Relaxed surfaces of BeRh2O4 (Pnma)

Miller indices refer to the conventional cell with roughly a = 10.1 Å, b = 5.8 Å, c = 4.6 Å. A slab's termination, or an adsorbate's site, needn't be the most stable one. Unless it was free, the lattice is the bulk crystal's, which may come from another functional.

A (111) slab (16 Be, 64 O and 32 Rh atoms), relaxed in r2SCAN with the first 44 atoms held:
112
Lattice="7.4226 0 0 2.825 10.7479 0 0 0 28.0211" pbc="T T F"
O 4.347 6.668 11.489
O 5.482 3.815 11.709
O 6.787 1.19 11.781
Rh 4.857 1.886 11.87
Rh 3.711 4.77 11.934
Rh 6.277 7.264 11.86
O 3.171 9.587 11.867
Rh 5.124 10.144 11.934
Rh 1.145 2.275 12.008
Rh 2.566 7.653 11.998
O 7.077 10.701 12.001
O 8.059 8.349 12.088
O 1.941 5.724 12.159
O 3.075 2.872 12.379
Be 7.339 0.077 12.889
O 5.652 8.658 13.203
O 1.425 0.648 13.303
O 7.963 3.691 13.332
Be 8.392 5.297 13.322
O 6.884 6.001 13.362
Rh 6.01 4.166 13.632
Rh 7.423 9.539 13.632
O 5.137 2.33 13.902
Be 3.628 3.034 13.942
O 4.057 4.64 13.932
O 3.172 7.683 13.961
O 9.193 10.421 14.061
Be 4.681 8.254 14.374
O 1.522 5.459 14.884
O 2.657 2.607 15.105
O 6.787 10.729 15.176
Rh 2.032 0.678 15.265
Rh 8.309 3.561 15.329
Rh 3.452 6.056 15.255
O 7.769 8.378 15.263
Rh 9.721 8.935 15.329
Rh 5.743 1.067 15.404
Rh 7.164 6.445 15.394
O 4.251 9.492 15.396
O 5.233 7.141 15.483
O 6.538 4.516 15.554
O 7.673 1.663 15.775
Be 7.339 9.616 16.284
O 2.827 7.449 16.598
O 8.798 10.092 7.224
Be 10.119 10.628 7.795
O 7.16 7.876 8.22
O 8.301 5.063 8.346
O 3.173 0.008 8.436
O 2.24 2.46 8.439
Rh 5.025 0.688 8.497
Rh 9.014 8.515 8.541
O 7.093 1.217 8.605
Rh 7.824 3.146 8.603
Rh 6.531 6.027 8.569
O 4.778 6.984 8.741
Rh 5.464 8.865 8.682
O 3.491 9.576 8.671
Rh 4.03 3.329 8.786
O 5.932 4.049 9.016
Be 2.643 1.212 9.333
O 8.493 9.864 9.842
O 4.208 1.783 9.931
O 3.363 4.923 9.928
Be 3.824 6.535 9.865
O 2.278 7.217 9.971
Rh 7.413 0.01 10.233
Rh 8.841 5.402 10.226
O 7.948 3.579 10.549
Be 6.426 4.253 10.532
O 6.874 5.869 10.519
O 1.758 0.87 10.645
O 6.016 8.87 10.588
Be 7.518 9.459 11.007
O 5.145 2.487 16.726
Be 5.615 4.061 16.74
O 8.851 10.182 16.679
O 4.087 4.776 16.757
Rh 3.191 2.955 17.02
Rh 4.603 8.332 17.051
O 2.308 1.133 17.281
Be 0.815 1.83 17.335
O 1.224 3.423 17.319
O 7.777 6.481 17.353
O 6.363 9.212 17.446
Be 9.246 7.057 17.733
O 6.123 4.268 18.302
O 7.261 1.391 18.528
O 4.98 7.158 18.638
O 3.965 9.498 18.606
Rh 8.052 4.861 18.676
Rh 4.315 5.279 18.705
Rh 9.469 10.2 18.672
Rh 5.487 2.349 18.753
O 2.409 5.921 18.805
Rh 6.92 7.726 18.767
O 8.871 8.28 18.822
Rh 5.736 10.59 18.807
O 3.718 3.311 18.966
O 4.838 0.443 19.159
Be 2.531 2.753 19.801
Be 4.582 8.44 19.846
O 7.626 6.324 19.954
O 6.052 9.044 20.046
O 2.323 1.248 20.104
O 1.219 3.515 20.076
Rh 2.09 7.131 20.348
Rh 7.811 1.689 20.396
Be 5.573 0.663 20.567
O 9.712 10.587 20.644
O 5.844 2.176 20.738
O 3.673 7.845 20.939

A (101) slab (12 Be, 48 O and 24 Rh atoms), relaxed in r2SCAN:
84
Lattice="5.8417 0 0 0 11.113 0 0 0 27.1182" pbc="T T F"
Be 4.381 10.915 7.408
O 3.096 10.08 7.589
O 5.667 10.08 7.589
O 1.46 5.595 7.963
O 4.381 5.067 8.103
Be 1.46 7.115 8.193
Rh 4.381 3.096 8.344
Rh 4.381 8.681 8.297
O 4.381 1.065 8.374
O 1.46 1.267 8.859
O 0.138 7.552 8.945
O 2.783 7.552 8.945
Rh 0.014 0.007 9.364
Rh 2.907 0.007 9.364
Rh 2.928 5.548 9.372
Rh 5.834 5.548 9.372
O 3.083 3.556 9.822
O 5.679 3.556 9.822
O 4.381 9.787 9.899
O 1.46 10.079 10.34
Rh 1.46 2.452 10.46
Rh 1.46 8.051 10.522
O 1.46 6.042 10.722
Be 4.381 3.885 10.846
O 4.381 5.501 10.824
O 0.162 0.997 11.168
O 2.759 0.997 11.168
Be 4.381 9.142 11.348
Be 1.46 0.048 11.592
O 3.07 8.227 11.779
O 5.693 8.227 11.779
O 1.46 3.711 12.135
Be 1.46 5.37 12.135
O 4.381 3.194 12.245
Rh 4.381 1.176 12.425
Rh 4.381 6.725 12.442
O 4.381 10.258 12.582
O 1.46 10.524 13.033
O 0.152 5.667 13.136
O 2.768 5.667 13.136
Rh 0 3.67 13.559
Rh 2.921 3.67 13.559
Rh 0 9.226 13.559
Rh 2.921 9.226 13.559
O 3.073 1.672 13.983
O 5.689 1.672 13.983
O 4.381 7.928 14.086
O 1.46 8.195 14.536
Rh 1.46 0.615 14.676
Rh 1.46 6.163 14.694
O 1.46 4.145 14.874
Be 4.381 1.97 14.984
O 4.381 3.628 14.983
O 0.149 10.226 15.34
O 2.772 10.226 15.34
Be 4.381 7.291 15.526
Be 1.46 9.31 15.77
O 3.083 6.342 15.95
O 5.68 6.342 15.95
O 1.46 1.838 16.294
Be 1.46 3.454 16.272
O 4.381 1.298 16.396
Rh 4.381 10.401 16.596
Rh 4.381 4.887 16.658
O 4.381 8.373 16.778
O 1.46 8.665 17.219
O 0.163 3.783 17.296
O 2.758 3.783 17.296
Rh 0.007 1.791 17.746
Rh 2.913 1.791 17.746
Rh 2.935 7.332 17.754
Rh 5.828 7.332 17.754
O 3.059 10.901 18.173
O 5.704 10.901 18.173
O 4.381 6.073 18.259
O 1.46 6.274 18.744
Rh 1.46 4.243 18.774
Rh 1.46 9.771 18.821
Be 4.381 0.225 18.925
O 1.46 2.272 19.015
O 4.381 1.744 19.155
O 0.175 8.372 19.529
O 2.746 8.372 19.529
Be 1.46 7.537 19.71

A (111) slab (16 Be, 64 O and 32 Rh atoms), relaxed in r2SCAN with the first 43 atoms held:
112
Lattice="7.4226 0 0 2.825 10.7479 0 0 0 27.9024" pbc="T T F"
O 4.347 6.668 11.489
O 5.482 3.815 11.709
O 6.787 1.19 11.781
Rh 4.857 1.886 11.87
Rh 3.711 4.77 11.934
Rh 6.277 7.264 11.86
O 3.171 9.587 11.867
Rh 5.124 10.144 11.934
Rh 1.145 2.275 12.008
Rh 2.566 7.653 11.998
O 7.077 10.701 12.001
O 8.059 8.349 12.088
O 1.941 5.724 12.159
O 3.075 2.872 12.379
Be 7.339 0.077 12.889
O 5.652 8.658 13.203
O 1.425 0.648 13.303
O 7.963 3.691 13.332
Be 8.392 5.297 13.322
O 6.884 6.001 13.362
Rh 6.01 4.166 13.632
Rh 7.423 9.539 13.632
O 5.137 2.33 13.902
Be 3.628 3.034 13.942
O 4.057 4.64 13.932
O 3.172 7.683 13.961
O 9.193 10.421 14.061
Be 4.681 8.254 14.374
O 1.522 5.459 14.884
O 2.657 2.607 15.105
O 6.787 10.729 15.176
Rh 2.032 0.678 15.265
Rh 8.309 3.561 15.329
Rh 3.452 6.056 15.255
O 7.769 8.378 15.263
Rh 9.721 8.935 15.329
Rh 5.743 1.067 15.404
Rh 7.164 6.445 15.394
O 4.251 9.492 15.396
O 5.233 7.141 15.483
O 6.538 4.516 15.554
O 7.673 1.663 15.775
Be 7.339 9.616 16.284
O 8.844 10.058 7.219
O 4.748 2.147 7.419
Be 10.169 10.6 7.784
O 7.176 7.867 8.215
O 8.306 5.054 8.349
O 2.229 2.464 8.45
Rh 5.091 0.642 8.496
Rh 9.04 8.493 8.539
O 6.061 10.735 8.529
O 7.136 1.19 8.594
Rh 7.817 3.143 8.603
Rh 6.539 6.022 8.56
Rh 4.032 3.388 8.675
O 4.774 6.968 8.735
Rh 5.482 8.84 8.692
O 3.516 9.555 8.687
O 5.93 4.071 9.002
Be 2.686 1.236 9.364
O 8.482 9.855 9.821
O 4.215 1.843 9.917
O 3.367 4.9 9.936
Be 3.825 6.513 9.865
O 2.281 7.204 9.979
Rh 7.42 0.002 10.234
Rh 1.418 5.395 10.231
O 7.94 3.573 10.542
Be 6.418 4.256 10.527
O 6.873 5.869 10.514
O 6.018 8.862 10.595
O 1.761 0.872 10.653
Be 7.521 9.456 11
O 2.827 7.45 16.606
O 5.14 2.489 16.726
Be 5.597 4.074 16.737
O 4.078 4.776 16.725
O 8.845 10.188 16.678
Rh 3.191 2.964 17.014
Rh 4.604 8.335 17.026
O 2.312 1.144 17.287
Be 0.809 1.837 17.342
O 1.217 3.43 17.327
O 7.779 6.488 17.372
O 6.377 9.199 17.458
Be 9.265 7.067 17.772
O 6.114 4.262 18.305
O 7.255 1.399 18.538
O 3.943 9.539 18.565
Rh 8.039 4.848 18.674
O 4.932 7.177 18.701
Rh 9.437 10.211 18.662
Rh 5.48 2.353 18.753
Rh 4.283 5.266 18.753
Rh 6.922 7.723 18.776
O 8.871 8.302 18.824
Rh 5.749 10.625 18.794
O 2.416 5.928 18.87
O 3.707 3.317 18.959
O 4.834 0.444 19.16
Be 4.719 8.54 19.508
Be 2.525 2.757 19.801
O 7.503 6.266 20.005
O 2.348 1.262 20.13
O 1.208 3.509 20.093
O 6.029 9.047 20.102
Rh 7.818 1.676 20.41
Rh 9.223 7.017 20.458
Be 5.582 0.659 20.569
O 5.846 2.166 20.742
O 9.697 10.542 20.653

A (011) slab (12 Be, 48 O and 24 Rh atoms), relaxed in r2SCAN with the first 36 atoms held:
84
Lattice="7.4226 0 0 0 10.1257 0 0 0 25.2753" pbc="T T F"
Rh 0.259 2.325 10.748
Rh 3.97 2.738 10.748
O 2.286 6.702 10.774
O 5.997 8.487 10.774
O 2.189 1.639 10.897
O 5.9 3.424 10.897
Be 3.794 6.025 10.972
Be 0.083 9.164 10.972
O 7.077 0.547 11.52
O 3.365 4.516 11.52
Rh 5.124 0 11.644
Rh 1.413 5.063 11.644
O 6.882 5.61 11.767
O 3.171 9.578 11.767
Be 2.742 0.962 12.315
Be 6.453 4.101 12.315
O 4.347 6.702 12.39
O 0.636 8.487 12.39
O 4.25 1.639 12.513
O 0.539 3.424 12.513
Rh 6.277 7.388 12.539
Rh 2.566 7.801 12.539
O 1.941 6.037 13.337
O 5.652 9.151 13.337
Rh 0 0 13.446
Rh 3.711 5.063 13.446
O 1.771 0.974 13.554
O 5.482 4.088 13.554
Rh 4.857 2.325 14.352
Rh 1.145 2.738 14.352
O 6.884 6.702 14.378
O 3.172 8.487 14.378
O 6.787 1.639 14.501
O 3.075 3.424 14.501
Be 0.969 6.025 14.576
Be 4.681 9.164 14.576
O 5.113 6.81 7.186
O 1.402 8.378 7.186
Be 6.426 6.056 7.524
Be 2.715 9.132 7.524
O 2.448 0.487 7.879
O 6.159 4.576 7.879
Rh 4.198 5.138 8.044
Rh 0.487 10.051 8.044
O 2.259 5.616 8.162
O 5.97 9.572 8.162
O 7.178 6.719 8.778
O 3.467 8.469 8.778
Be 5.772 0.776 8.943
Be 2.061 4.287 8.943
Rh 1.68 7.363 8.92
Rh 5.391 7.826 8.92
O 7.111 1.542 8.968
O 3.4 3.521 8.968
O 4.756 6.034 9.702
O 1.044 9.155 9.702
Rh 6.53 5.066 9.809
Rh 2.818 10.122 9.809
O 4.588 0.971 9.936
O 0.876 4.092 9.936
O 4.264 0.546 15.157
O 0.553 4.516 15.157
Rh 6.016 5.066 15.271
Rh 2.305 10.123 15.271
O 4.048 5.616 15.382
O 0.337 9.573 15.382
Be 7.309 0.931 15.934
Be 3.597 4.132 15.934
O 1.489 6.725 15.977
O 5.201 8.464 15.977
O 1.419 1.642 16.081
O 5.13 3.421 16.081
Rh 3.387 7.428 16.087
Rh 7.099 7.76 16.087
O 6.577 6.009 16.937
O 2.866 9.179 16.937
Rh 4.638 0.022 17.062
Rh 0.926 5.041 17.062
O 6.413 0.932 17.216
O 2.702 4.131 17.216
Rh 2.177 2.357 17.752
Rh 5.888 2.706 17.752
O 4.03 1.705 17.963
O 0.319 3.358 17.963

A (121) slab (20 Be, 80 O and 40 Rh atoms), relaxed in r2SCAN:
140
Lattice="10.8629 0 0 3.8607 10.4208 0 0 0 26.2115" pbc="T T F"
O 5.015 9.166 7.328
O 13.037 9.867 7.404
O 10.38 8.975 7.477
O 7.451 10.038 7.652
O 10.883 5.918 7.95
O 5.74 6.414 7.865
Rh 6.575 8.23 7.87
Rh 4.745 2.867 8.05
O 8.253 7.024 8.037
Be 11.771 9.411 8.157
Rh 14.656 10.242 8.164
Rh 5.44 0.063 8.271
Be 10.429 4.482 8.304
Rh 7.323 5.335 8.317
Rh 12.742 5.306 8.318
O 3.033 6.996 8.261
O 11.669 3.574 8.49
Be 3.003 0.638 8.599
Be 4.393 6.198 8.621
O 8.99 4.134 8.743
O 3.814 4.607 8.67
O 6.479 3.395 8.751
Rh 10.034 7.502 8.857
O 7.306 0.446 9.01
Rh 8.17 2.231 8.982
O 1.594 0.761 9.167
O 4.27 1.413 9.246
O 9.937 1.387 9.438
O 11.815 8.438 9.545
O 6.559 8.352 9.85
O 9.218 9.093 9.826
O 3.543 9.414 10
Rh 11.63 2.376 10.135
Rh 13.585 7.583 10.143
O 12.737 5.734 10.245
Be 6.465 3.751 10.346
O 7.047 5.305 10.305
O 4.457 6.421 10.344
O 10.04 6.346 10.604
Be 9.964 0.396 10.743
Rh 8.923 4.649 10.721
Rh 3.51 4.657 10.685
Be 7.925 8.876 10.669
Rh 5.4 9.827 10.694
Rh 10.868 9.838 10.692
O 7.814 2.944 10.863
O 2.543 2.871 11.068
O 5.135 3.531 11.146
O 10.805 3.971 11.097
Be 11.39 5.529 11.087
Rh 4.264 1.684 11.276
Rh 6.212 6.885 11.264
O 7.281 10.254 11.362
O 8.649 0.195 11.593
O 0.448 0.861 11.588
O 6.044 0.824 11.854
O 7.962 7.853 11.968
O 13.55 7.788 12.234
O 5.364 8.475 12.211
O 10.554 8.841 12.455
Rh 7.781 1.774 12.552
Rh 9.73 7.001 12.569
Be 2.593 3.169 12.698
O 3.195 4.718 12.705
O 8.868 5.154 12.683
O 11.462 5.825 12.726
O 6.19 5.754 12.986
Be 4.033 8.292 13.048
Rh 5.072 4.047 13.106
Rh 10.503 4.047 13.106
Rh 7.002 9.257 13.106
Rh 12.434 9.257 13.106
O 3.954 2.339 13.226
Be 9.971 10.222 13.163
O 9.544 2.268 13.486
O 1.276 2.939 13.528
O 6.948 3.375 13.507
Be 7.551 4.924 13.514
Rh 0.414 1.092 13.642
Rh 2.363 6.319 13.66
O 14.313 9.673 13.756
O 7.456 0.305 13.978
O 8.64 10.039 14
O 2.181 0.24 14.243
O 4.099 7.269 14.358
O 9.696 7.232 14.623
O 12.357 7.898 14.618
O 6.723 8.26 14.849
Rh 3.932 1.208 14.947
Rh 5.88 6.409 14.936
Be 9.616 2.564 15.125
O 10.201 4.122 15.115
O 5.008 4.562 15.065
O 7.601 5.222 15.143
O 2.329 5.149 15.349
Rh 6.633 3.436 15.527
Rh 12.083 3.444 15.49
Be 11.042 7.698 15.469
Rh 8.605 8.687 15.517
Rh 13.999 8.676 15.519
Be 6.08 9.638 15.542
O 10.966 1.747 15.607
O 5.686 1.672 15.867
O 3.096 2.789 15.906
Be 3.678 4.342 15.866
O 8.269 2.359 15.967
Rh 7.422 0.51 16.069
Rh 9.377 5.717 16.076
O 10.461 9.1 16.212
O 4.787 9.421 16.386
O 7.446 10.162 16.362
O 13.053 10.076 16.666
O 11.07 6.706 16.774
O 5.874 6.68 16.966
O 8.55 7.333 17.045
Rh 12.837 5.862 17.229
O 2.837 7.647 17.201
Rh 10.973 0.591 17.355
O 6.33 3.486 17.541
O 12.017 3.959 17.469
O 3.665 4.698 17.461
Be 5.75 1.895 17.591
Be 7.141 7.455 17.613
O 9.337 4.519 17.722
Rh 2.82 2.758 17.895
Rh 8.265 2.787 17.893
Be 10.577 3.611 17.908
Rh 4.704 8.03 17.94
O 7.111 1.097 17.951
Rh 10.211 8.272 18.047
Be 13.096 9.103 18.055
O 1.89 1.069 18.174
Rh 5.398 5.226 18.162
O 4.404 1.679 18.346
O 10.124 2.176 18.262
Rh 7.429 10.284 18.341
O 6.553 8.476 18.559
O 3.624 9.539 18.734
O 11.83 8.647 18.808
O 8.989 9.347 18.884

A (201) slab (16 Be, 64 O and 32 Rh atoms), relaxed in r2SCAN with the first 46 atoms held:
112
Lattice="5.8417 0 0 0 13.6531 0 0 0 28.2257" pbc="T T F"
Be 4.381 0.627 11.538
O 3.072 13.258 11.658
O 5.691 13.258 11.658
O 3.072 6.326 11.775
O 5.691 6.326 11.775
Rh 4.381 11.627 11.823
Rh 0 8.362 11.967
Rh 2.921 8.362 11.967
Rh 1.46 5.098 12.11
O 0.151 10.398 12.159
O 2.77 10.398 12.159
O 0.151 3.467 12.275
O 2.77 3.467 12.275
Be 1.46 2.445 12.396
Be 4.381 6.309 12.803
O 4.381 1.279 13.066
O 4.381 7.895 13.3
O 1.46 8.409 13.367
Rh 4.381 3.256 13.531
O 1.46 1.398 13.571
Rh 0 0 13.665
Rh 2.921 0 13.665
Rh 1.46 10.397 13.798
O 4.381 12.255 13.758
O 4.381 5.244 13.962
O 1.46 5.758 14.03
O 1.46 12.374 14.263
Be 1.46 7.344 14.526
Be 4.381 11.208 14.934
O 3.072 10.186 15.054
O 5.691 10.186 15.054
O 3.072 3.255 15.171
O 5.691 3.255 15.171
Rh 4.381 8.555 15.219
Rh 0 5.291 15.363
Rh 2.921 5.291 15.363
Rh 1.46 2.026 15.506
O 0.151 7.327 15.555
O 2.77 7.327 15.555
O 0.151 0.395 15.671
O 2.77 0.395 15.671
Be 1.46 13.026 15.792
Be 4.381 3.237 16.199
O 4.381 11.861 16.462
O 4.381 4.823 16.696
O 1.46 5.338 16.763
O 1.46 11.9 7.224
O 4.381 11.667 7.364
Be 1.46 13.279 7.9
O 3.1 2.658 8.245
O 5.663 2.658 8.245
Be 4.381 3.527 8.298
Rh 4.381 1.1 8.498
O 2.986 9.432 8.497
O 5.777 9.432 8.497
Rh 2.944 11.4 8.526
Rh 5.818 11.4 8.526
Rh 1.46 8.204 8.835
O 0.149 13.49 8.769
O 2.772 13.49 8.769
O 0.183 6.588 8.944
O 2.738 6.588 8.944
Be 1.46 5.777 9.272
Be 4.381 9.357 9.338
O 4.381 4.385 9.635
O 4.381 10.946 9.912
O 1.46 11.489 9.977
O 1.46 4.475 10.148
Rh 4.381 6.359 10.107
Rh 0.001 3.089 10.252
Rh 2.92 3.089 10.252
O 4.381 1.689 10.359
Rh 1.46 13.47 10.399
O 4.381 8.32 10.577
O 1.46 8.832 10.675
O 1.46 1.802 10.857
Be 1.46 10.454 11.132
Rh 4.381 0.194 16.933
O 1.46 11.957 16.938
Rh 0.004 10.577 17.056
Rh 2.917 10.577 17.056
Rh 1.46 7.328 17.197
O 4.381 9.18 17.162
O 4.381 2.164 17.349
O 1.46 2.706 17.42
O 1.46 9.294 17.66
Be 1.46 4.255 17.884
Be 4.381 8.129 18.329
O 3.056 7.122 18.463
O 5.706 7.122 18.463
O 3.061 0.192 18.618
O 5.702 0.192 18.618
Rh 4.381 5.496 18.653
Rh 0.01 2.251 18.8
Rh 2.91 2.251 18.8
O 0.144 4.272 18.931
O 2.777 4.272 18.931
Rh 1.46 12.587 18.914
O 0.2 10.992 19.077
O 2.721 10.992 19.077
Be 1.46 9.872 19.23
Be 4.381 0.446 19.457
O 4.381 8.751 19.843
O 4.381 1.815 20.136
Rh 4.381 10.709 20.112
O 1.46 2.356 20.156
O 1.46 8.896 20.409
Rh 1.46 4.355 20.505
Rh 0.019 7.482 20.455
Rh 2.902 7.482 20.455
O 4.381 6.126 20.55
O 1.46 6.253 20.984

A (211) slab (16 Be, 64 O and 32 Rh atoms), relaxed in r2SCAN with the first 40 atoms held:
112
Lattice="7.4226 0 0 -1.7725 12.4291 0 0 0 26.1597" pbc="T T F"
O 5.11 9.724 10.942
Rh 3.084 5.549 11.143
O 1.054 1.359 11.339
Rh -0.627 5.885 11.382
O 3.71 7.448 11.515
Be 5.567 3.529 11.629
O 5.997 0.214 11.801
O 1.303 6.357 11.902
Rh 2.825 2.09 11.992
Rh 1.939 8.305 11.992
O 2.575 10.252 12.083
O -0.347 3.966 12.183
Be 0.083 0.651 12.356
O 0.168 9.161 12.469
O 4.596 2.821 12.646
Rh 4.505 10.724 12.602
Rh 0.794 11.061 12.842
O 6.19 6.886 13.042
O -1.137 11.706 13.118
O 3.171 0.527 13.244
O 3.364 5.42 13.218
Be 1.856 6.087 13.449
Rh 5.124 1.045 13.46
Rh 4.238 7.26 13.46
Be -0.803 8.432 13.471
O 7.077 1.563 13.677
O 5.111 9.099 13.702
O 2.189 2.813 13.803
O 2.285 7.634 13.878
Rh 0.259 3.459 14.079
Rh 3.97 3.795 14.318
O 3.879 11.698 14.275
O 0.884 5.358 14.451
Be 2.742 1.439 14.565
O 1.4 10.553 14.737
O 5.9 4.267 14.838
Rh 0 0 14.928
Rh -0.886 6.215 14.928
O -0.25 8.162 15.019
O 4.25 1.876 15.119
O 4.407 11.104 7.17
O 1.447 4.907 7.295
O 1.603 9.644 7.47
Rh 2.437 11.491 7.626
Be 6.452 0.087 7.74
Rh 3.203 5.22 7.726
O 5.145 0.908 7.889
O 5.222 5.791 7.919
Be 0.277 10.315 7.905
O 0.38 7.08 8.018
O 0.502 11.842 8.014
Rh 5.941 7.546 8.328
O 3.881 3.532 8.386
Be 0.84 5.661 8.543
Rh 2.13 7.989 8.486
O -0.891 9.547 8.575
O 1.426 2.242 8.901
Rh 5.581 4.223 9.047
O 4.089 8.455 8.967
Rh 4.763 10.407 9.033
O 5.424 12.357 9.151
Be 2.897 2.731 9.347
O 2.435 6.1 9.281
O 2.985 11.263 9.501
Rh 1.701 0.4 9.658
O -0.023 4.918 9.681
Rh 5.396 0.735 9.903
O 1.586 8.97 10.137
O 3.48 1.381 10.184
O 5.993 2.624 10.297
O 6.147 7.535 10.324
Rh 0.536 3.129 10.491
Be 4.622 8.218 10.494
Rh -0.373 9.349 10.535
Be 2.015 10.54 10.535
O 2.484 3.652 10.743
O 5.011 4.91 10.845
O 0.521 11.17 10.773
Be 2.895 11.001 15.292
O 4.771 7.076 15.399
Rh 1.688 8.657 15.533
O 1.761 0.722 15.566
Rh 5.406 8.993 15.777
O 3.36 4.773 15.985
O 3.477 9.609 16.058
O 0.54 3.337 16.159
O -1.412 10.881 16.178
Be 6.418 3.932 16.411
Rh 1.403 5.154 16.403
Be 3.812 6.336 16.386
Rh 0.535 11.384 16.423
O 2.294 7.002 16.535
O 2.478 11.875 16.645
O 6.778 0.727 16.741
O -0.548 5.531 16.817
Rh 4.836 1.393 16.978
Rh 1.22 1.682 17.181
O 1.126 9.649 17.255
O 5.46 3.223 17.394
Be 5.612 11.803 17.6
O 3.09 2.216 17.675
O 5.998 8.585 17.663
Rh 3.712 4.096 17.825
O 4.286 6.135 17.904
Rh 3.125 10.368 17.88
Be 0.104 8.758 17.98
O -0.326 12.293 18.016
O 1.966 4.995 18.313
Rh 6.184 6.722 18.262
Rh 2.378 6.942 18.508
O 4.639 11.096 18.584
O 0.536 7.553 18.848

A (210) slab (12 Be, 48 O and 24 Rh atoms), relaxed in r2SCAN:
84
Lattice="4.5792 0 0 0 15.4607 0 0 0 26.9037" pbc="T T F"
O 3.495 1.696 7.289
Rh 2.317 3.017 7.748
O 1.117 4.665 8.199
O 3.488 6.836 8.5
O 3.344 14.499 8.518
Rh 4.473 0.734 8.583
Rh 2.334 8.503 8.728
O 1.003 2.347 9.093
O 1.241 10.121 9.125
Be 0.319 3.854 9.296
O 3.294 3.796 9.361
O 3.547 11.513 9.365
Rh 2.308 5.52 9.568
Rh 4.505 13.236 9.574
Be 2.086 11.286 9.668
Be 4.289 7.203 9.809
Be 2.56 14.95 9.835
O 1.311 7.258 9.854
O 1.006 14.962 9.881
O 3.338 0.929 10.26
O 3.557 8.682 10.268
Rh 2.273 2.643 10.734
O 1.07 4.33 10.738
Rh 4.566 10.383 10.689
O 1.212 12.074 10.734
O 3.615 6.276 11
O 3.327 13.96 11.002
Rh 2.304 7.716 11.569
Rh 0.002 15.441 11.556
O 1.292 1.465 12.083
O 0.984 9.195 12.078
O 3.36 3.402 12.302
Rh 0.007 5.103 12.322
O 3.488 11.128 12.304
Rh 2.302 12.825 12.33
O 1.075 6.767 12.884
O 1.23 14.505 12.885
Be 1.988 0.482 13.233
O 3.559 0.458 13.249
Be 0.299 8.208 13.224
O 3.301 8.205 13.248
Rh 4.569 2.206 13.449
Rh 2.279 9.939 13.455
O 1.011 3.94 13.656
Be 2.588 3.937 13.68
O 1.27 11.687 13.655
Be 4.278 11.663 13.671
O 3.365 5.378 14.02
O 3.519 13.101 14.019
O 1.199 1.017 14.6
Rh 2.297 7.042 14.582
O 1.07 8.742 14.602
Rh 0.012 14.781 14.574
O 3.274 2.95 14.826
O 3.582 10.68 14.82
Rh 0.014 4.429 15.335
Rh 2.292 12.164 15.348
O 1.325 5.868 15.903
O 1.037 13.645 15.902
O 3.502 0.071 16.17
Rh 2.276 1.762 16.215
O 3.359 7.815 16.166
Rh 4.563 9.502 16.17
O 1.268 3.463 16.636
O 1.048 11.216 16.643
O 3.6 4.887 17.05
O 3.295 12.643 17.023
Be 2 4.942 17.094
Be 0.271 12.655 17.069
Be 4.376 0.859 17.235
Rh 0.019 6.625 17.335
Rh 2.215 14.37 17.33
O 1.257 0.632 17.538
O 1.005 8.349 17.542
Be 2.608 8.291 17.608
O 3.53 2.024 17.779
O 3.293 9.798 17.81
Rh 0.045 3.642 18.176
Rh 2.184 11.411 18.32
O 1.199 5.309 18.404
O 1.055 13.106 18.386
O 3.406 7.48 18.705
Rh 0.027 9.128 19.155
O 1.205 10.449 19.615
